Relaxed structures: Fm-3m PbF2(110) on P-4m2 AlInAs2(100) [zincblende (110)]

1 cell of PbF2(110) on 1 of AlInAs2(100), with [1-10] along [010]; the film is strained by +0.1% and −0.7% in the plane and +0.4% along its normal. The learned potential PET-MAD placed the film on the substrate, for up to three pairs of terminations. DFT then relaxed up to 6 Å on each side of the interface, with the rest of the substrate held and the rest of the film rigid, and the same atoms of each slab alone.

The strained slab of Fm-3m PbF2(110) alone (18 F and 9 Pb atoms), relaxed in r2SCAN+rVV10:
27
Lattice="4.1398 0 0 0 5.8982 0 0 0 30.24" pbc="T T F"
F 2.058 0.991 6.921
F 2.058 4.097 6.92
Pb 4.122 5.493 6.863
Pb 2.056 2.545 8.743
F 4.126 0.995 8.753
F 4.125 4.095 8.753
F 2.06 1.062 10.968
F 2.059 4.03 10.966
Pb 4.128 5.495 10.979
F 4.129 1.067 13.029
Pb 2.058 2.547 13.029
F 4.126 4.027 13.029
F 2.056 1.078 15.121
F 2.059 4.016 15.121
Pb 4.128 5.496 15.121
F 4.129 1.067 17.213
Pb 2.058 2.547 17.212
F 4.126 4.027 17.212
F 2.055 1.059 19.284
F 2.061 4.029 19.288
Pb 4.123 5.493 19.274
F 4.129 0.995 21.499
Pb 2.055 2.545 21.519
F 4.123 4.094 21.502
F 2.059 0.991 23.353
F 2.06 4.09 23.359
Pb 4.114 5.493 23.41

The interface (6 Al, 12 As, 18 F, 6 In and 9 Pb atoms), relaxed in r2SCAN+rVV10:
51
Lattice="4.1398 0 0 0 5.8982 0 0 0 56" pbc="T T F"
As 4.136 1.471 6.944
Al 2.066 2.555 7.687
In 0.002 0.035 9.176
As 2.07 4.321 9.354
As 0 1.577 11.341
Al 2.07 2.933 11.396
In 0 0 13.439
As 2.07 4.297 13.439
As 0 1.601 15.509
Al 2.07 2.949 15.509
In 0 0 17.579
As 2.07 4.297 17.579
As 0 1.601 19.649
Al 2.07 2.949 19.649
In 0 0 21.719
As 2.07 4.297 21.719
As 0 1.601 23.789
Al 2.07 2.949 23.789
As 2.071 4.305 25.845
In 0.001 0.014 25.878
Al 2.072 2.978 27.925
As 0.002 1.618 27.966
In 0.002 5.705 29.845
As 2.072 4.207 30.025
F 0.003 0.814 31.74
Pb 2.074 2.398 32.38
F 0.004 3.532 32.741
F 2.074 3.898 34.4
Pb 0.004 5.313 34.396
F 2.074 0.907 34.556
F 0.004 4.001 36.398
Pb 2.073 2.4 36.505
F 0.003 0.994 36.553
F 2.071 0.963 38.596
F 2.074 3.901 38.597
Pb 0.003 5.381 38.596
F 0.004 0.952 40.688
Pb 2.073 2.432 40.688
F 0.001 3.912 40.688
F 2.071 0.963 42.78
F 2.074 3.901 42.78
Pb 0.003 5.381 42.78
Pb 2.068 2.429 44.841
F 0.006 0.965 44.855
F 0 3.893 44.851
F 2.068 1.03 47.069
F 2.074 3.829 47.066
Pb 0 5.38 47.086
F 0.005 1.027 48.926
F 0.005 3.825 48.921
Pb 2.059 2.429 48.977
